Relaxed structures: Fm-3m MgO(100) on Fd-3m Ge(110)

8 cells of MgO(100) on 3 of Ge(110), with [011] along [001]; the film is strained by +1.4% and −4.4% in the plane and +0.9% along its normal. The learned potential PET-MAD placed the film on the substrate, for up to three pairs of terminations. DFT then relaxed up to 6 Å on each side of the interface, with the rest of the substrate held and the rest of the film rigid, and the same atoms of each slab alone.

The interface (66 Ge, 6 H, 72 Mg and 72 O atoms), relaxed in r2SCAN+rVV10:
216
Lattice="0 5.658 0 -12.0024 0 0 0 0 56" pbc="T T F"
H -11.991 1.942 7.334
H -7.991 1.942 7.334
H -3.99 1.942 7.334
H -10.001 5.136 7.33
H -6 5.136 7.33
H -1.999 5.136 7.33
Ge -11.999 2.852 8.576
Ge -7.998 2.852 8.576
Ge -3.997 2.852 8.576
Ge -9.998 4.229 8.576
Ge -5.997 4.229 8.576
Ge -1.997 4.229 8.576
Ge -9.998 0.001 10.548
Ge -5.998 0.001 10.548
Ge -1.997 0.001 10.548
Ge -11.998 1.418 10.547
Ge -7.998 1.418 10.547
Ge -3.997 1.418 10.547
Ge -12.001 2.829 12.55
Ge -8 2.829 12.55
Ge -3.999 2.829 12.55
Ge -9.999 4.246 12.549
Ge -5.999 4.246 12.549
Ge -1.998 4.246 12.549
Ge -10.002 0 14.55
Ge -6.001 0 14.55
Ge -2 0 14.55
Ge -8.002 1.415 14.55
Ge -4.001 1.415 14.55
Ge 0 1.415 14.55
Ge -8.002 2.829 16.551
Ge -4.001 2.829 16.551
Ge 0 2.829 16.551
Ge -10.002 4.244 16.551
Ge -6.001 4.244 16.551
Ge -2 4.244 16.551
Ge -10.002 0 18.551
Ge -6.001 0 18.551
Ge -2 0 18.551
Ge -8.002 1.415 18.551
Ge -4.001 1.415 18.551
Ge 0 1.415 18.551
Ge -8.002 2.829 20.552
Ge -4.001 2.829 20.552
Ge 0 2.829 20.552
Ge -10.002 4.244 20.552
Ge -6.001 4.244 20.552
Ge -2 4.244 20.552
Ge -10.002 0 22.552
Ge -6.001 0 22.552
Ge -2 0 22.552
Ge -8.002 1.415 22.552
Ge -4.001 1.415 22.552
Ge 0 1.415 22.552
Ge -8.004 2.811 24.562
Ge -3.998 2.81 24.561
Ge 0.001 2.837 24.572
Ge -6.001 4.23 24.565
Ge -9.999 4.26 24.561
Ge -2.002 4.258 24.561
Ge -6.005 0.002 26.577
Ge -4.005 1.448 26.613
Ge -0.003 1.397 26.583
Ge -8 1.458 26.617
Ge -9.997 5.62 26.616
Ge -2.007 5.612 26.616
Ge -0.007 3.333 28.143
Ge -6.011 3.724 28.132
Ge -9.906 4.356 28.74
Ge -8.072 2.638 28.8
Ge -3.919 2.686 28.757
Ge -2.083 4.401 28.776
O -6.041 0.587 31.739
O -0.04 0.593 31.743
O -0.041 3.409 31.742
O -9.043 0.59 31.766
O -3.043 0.592 31.767
Mg -10.542 1.998 31.792
Mg -7.539 2.001 31.758
Mg -4.545 2.002 31.762
Mg -1.542 1.999 31.791
O -9.044 3.42 31.759
O -6.041 3.429 31.751
O -3.041 3.42 31.759
Mg -10.547 4.837 31.764
Mg -7.543 4.84 31.792
Mg -4.541 4.839 31.795
Mg -1.538 4.839 31.761
Mg -9.042 0.59 33.887
Mg -6.042 0.593 33.887
Mg -3.041 0.59 33.887
Mg -0.041 0.586 33.887
O -10.544 2.004 33.892
O -7.541 2.005 33.887
O -4.543 2.005 33.888
O -1.539 2.004 33.892
Mg -9.042 3.418 33.889
Mg -6.042 3.417 33.886
Mg -3.041 3.419 33.89
Mg -0.041 3.419 33.886
O -10.545 4.832 33.888
O -7.541 4.834 33.892
O -4.543 4.834 33.893
O -1.539 4.832 33.887
O -9.043 0.589 36.006
O -6.042 0.59 36.007
O -3.041 0.589 36.006
O -0.041 0.589 36.007
Mg -10.543 2.003 36.01
Mg -7.542 2.004 36.008
Mg -4.542 2.004 36.009
Mg -1.54 2.003 36.01
O -9.043 3.418 36.006
O -6.042 3.418 36.007
O -3.041 3.418 36.007
O -0.041 3.418 36.007
Mg -10.543 4.832 36.009
Mg -7.542 4.833 36.01
Mg -4.542 4.833 36.009
Mg -1.541 4.832 36.009
Mg -9.043 0.589 38.126
Mg -6.042 0.589 38.126
Mg -3.041 0.589 38.126
Mg -0.041 0.589 38.126
O -10.543 2.004 38.126
O -7.542 2.004 38.126
O -4.542 2.004 38.126
O -1.541 2.004 38.126
Mg -9.043 3.418 38.126
Mg -6.042 3.418 38.126
Mg -3.041 3.418 38.126
Mg -0.041 3.418 38.126
O -10.543 4.833 38.126
O -7.542 4.833 38.126
O -4.542 4.833 38.126
O -1.541 4.833 38.126
O -9.043 0.589 40.239
O -6.042 0.589 40.239
O -3.041 0.589 40.239
O -0.041 0.589 40.239
Mg -10.543 2.004 40.239
Mg -7.542 2.004 40.239
Mg -4.542 2.004 40.239
Mg -1.541 2.004 40.239
O -9.043 3.418 40.239
O -6.042 3.418 40.239
O -3.041 3.418 40.239
O -0.041 3.418 40.239
Mg -10.543 4.833 40.239
Mg -7.542 4.833 40.239
Mg -4.542 4.833 40.239
Mg -1.541 4.833 40.239
Mg -9.043 0.589 42.351
Mg -6.042 0.589 42.351
Mg -3.041 0.589 42.351
Mg -0.041 0.589 42.351
O -10.543 2.004 42.351
O -7.542 2.004 42.351
O -4.542 2.004 42.351
O -1.541 2.004 42.351
Mg -9.043 3.418 42.351
Mg -6.042 3.418 42.351
Mg -3.041 3.418 42.351
Mg -0.041 3.418 42.351
O -10.543 4.833 42.351
O -7.542 4.833 42.351
O -4.542 4.833 42.351
O -1.541 4.833 42.351
O -9.044 0.589 44.447
O -6.043 0.589 44.447
O -3.043 0.589 44.447
O -0.042 0.589 44.447
O -9.044 3.418 44.447
O -6.043 3.418 44.447
O -3.043 3.418 44.447
O -0.042 3.418 44.447
Mg -10.545 2.003 44.466
Mg -7.544 2.003 44.466
Mg -4.543 2.003 44.466
Mg -1.543 2.003 44.466
Mg -10.545 4.832 44.466
Mg -7.544 4.832 44.466
Mg -4.543 4.832 44.466
Mg -1.543 4.832 44.466
Mg -9.045 0.589 46.574
Mg -6.045 0.589 46.574
Mg -3.044 0.589 46.574
Mg -0.043 0.589 46.574
O -10.545 2.003 46.555
O -7.545 2.003 46.555
O -4.544 2.003 46.555
O -1.543 2.003 46.555
Mg -9.045 3.418 46.574
Mg -6.045 3.418 46.574
Mg -3.044 3.418 46.574
Mg -0.043 3.418 46.574
O -10.545 4.832 46.555
O -7.545 4.832 46.555
O -4.544 4.832 46.555
O -1.543 4.832 46.555
O -9.044 0.589 48.69
O -6.044 0.589 48.69
O -3.043 0.589 48.69
O -0.043 0.589 48.69
Mg -10.546 2.004 48.677
Mg -7.545 2.004 48.677
Mg -4.544 2.004 48.677
Mg -1.544 2.004 48.677
O -9.044 3.418 48.69
O -6.044 3.418 48.69
O -3.043 3.418 48.69
O -0.043 3.418 48.69
Mg -10.546 4.833 48.677
Mg -7.545 4.833 48.677
Mg -4.544 4.833 48.677
Mg -1.544 4.833 48.677

The strained slab of Fm-3m MgO(100) alone (72 Mg and 72 O atoms), relaxed in r2SCAN+rVV10:
144
Lattice="0 5.658 0 -12.0024 0 0 0 0 30.24" pbc="T T F"
O -9.04 0.586 6.632
O -6.04 0.586 6.632
O -3.039 0.586 6.632
O -0.039 0.586 6.632
O -9.04 3.414 6.632
O -6.04 3.414 6.632
O -3.039 3.414 6.632
O -0.039 3.414 6.632
Mg -10.541 2 6.671
Mg -7.54 2 6.671
Mg -4.54 2 6.671
Mg -1.539 2 6.671
Mg -10.541 4.829 6.671
Mg -7.54 4.829 6.671
Mg -4.54 4.829 6.671
Mg -1.539 4.829 6.671
Mg -9.04 0.586 8.769
Mg -6.04 0.585 8.769
Mg -3.039 0.585 8.769
Mg -0.039 0.586 8.769
O -10.541 2 8.775
O -7.54 2 8.775
O -4.54 2 8.775
O -1.539 2 8.775
Mg -9.04 3.414 8.769
Mg -6.04 3.414 8.769
Mg -3.039 3.414 8.769
Mg -0.039 3.414 8.769
O -10.541 4.829 8.775
O -7.54 4.829 8.775
O -4.54 4.829 8.775
O -1.539 4.829 8.775
O -9.04 0.585 10.89
O -6.04 0.585 10.89
O -3.039 0.585 10.89
O -0.038 0.585 10.89
Mg -10.541 2 10.891
Mg -7.54 2 10.891
Mg -4.539 2 10.891
Mg -1.539 2 10.891
O -9.04 3.414 10.89
O -6.04 3.414 10.89
O -3.039 3.414 10.89
O -0.038 3.414 10.89
Mg -10.54 4.829 10.891
Mg -7.54 4.829 10.891
Mg -4.539 4.829 10.891
Mg -1.539 4.829 10.891
Mg -9.04 0.585 13.008
Mg -6.04 0.585 13.008
Mg -3.039 0.585 13.008
Mg -0.038 0.585 13.008
O -10.54 2 13.008
O -7.54 2 13.008
O -4.539 2 13.008
O -1.539 2 13.008
Mg -9.04 3.414 13.008
Mg -6.04 3.414 13.008
Mg -3.039 3.414 13.008
Mg -0.038 3.414 13.008
O -10.54 4.829 13.008
O -7.54 4.829 13.008
O -4.539 4.829 13.008
O -1.539 4.829 13.008
O -9.04 0.585 15.12
O -6.04 0.585 15.12
O -3.039 0.585 15.12
O -0.038 0.585 15.12
Mg -10.54 2 15.12
Mg -7.54 2 15.12
Mg -4.539 2 15.12
Mg -1.539 2 15.12
O -9.04 3.414 15.12
O -6.04 3.414 15.12
O -3.039 3.414 15.12
O -0.038 3.414 15.12
Mg -10.54 4.829 15.12
Mg -7.54 4.829 15.12
Mg -4.539 4.829 15.12
Mg -1.539 4.829 15.12
Mg -9.04 0.585 17.232
Mg -6.04 0.585 17.232
Mg -3.039 0.585 17.232
Mg -0.038 0.585 17.232
O -10.54 2 17.232
O -7.54 2 17.232
O -4.539 2 17.232
O -1.539 2 17.232
Mg -9.04 3.414 17.232
Mg -6.04 3.414 17.232
Mg -3.039 3.414 17.232
Mg -0.038 3.414 17.232
O -10.54 4.829 17.232
O -7.54 4.829 17.232
O -4.539 4.829 17.232
O -1.539 4.829 17.232
O -9.041 0.585 19.329
O -6.041 0.585 19.329
O -3.04 0.585 19.329
O -0.04 0.585 19.329
Mg -10.542 2 19.347
Mg -7.542 2 19.347
Mg -4.541 2 19.347
Mg -1.54 2 19.347
O -9.041 3.414 19.329
O -6.041 3.414 19.329
O -3.04 3.414 19.329
O -0.04 3.414 19.329
Mg -10.542 4.829 19.347
Mg -7.542 4.829 19.347
Mg -4.541 4.829 19.347
Mg -1.54 4.829 19.347
O -10.543 2 21.437
O -7.542 2 21.437
O -4.542 2 21.437
O -1.541 2 21.437
O -10.543 4.829 21.437
O -7.542 4.829 21.437
O -4.542 4.829 21.437
O -1.541 4.829 21.437
Mg -9.043 0.585 21.455
Mg -6.042 0.585 21.455
Mg -3.042 0.585 21.455
Mg -0.041 0.585 21.455
Mg -9.043 3.414 21.455
Mg -6.042 3.414 21.455
Mg -3.042 3.414 21.455
Mg -0.041 3.414 21.455
O -9.042 0.586 23.572
O -6.042 0.586 23.572
O -3.041 0.586 23.572
O -0.04 0.586 23.572
Mg -10.543 2 23.559
Mg -7.543 2 23.559
Mg -4.542 2 23.559
Mg -1.541 2 23.559
O -9.042 3.415 23.572
O -6.042 3.415 23.572
O -3.041 3.415 23.572
O -0.04 3.415 23.572
Mg -10.543 4.829 23.559
Mg -7.543 4.829 23.559
Mg -4.542 4.829 23.559
Mg -1.541 4.829 23.559
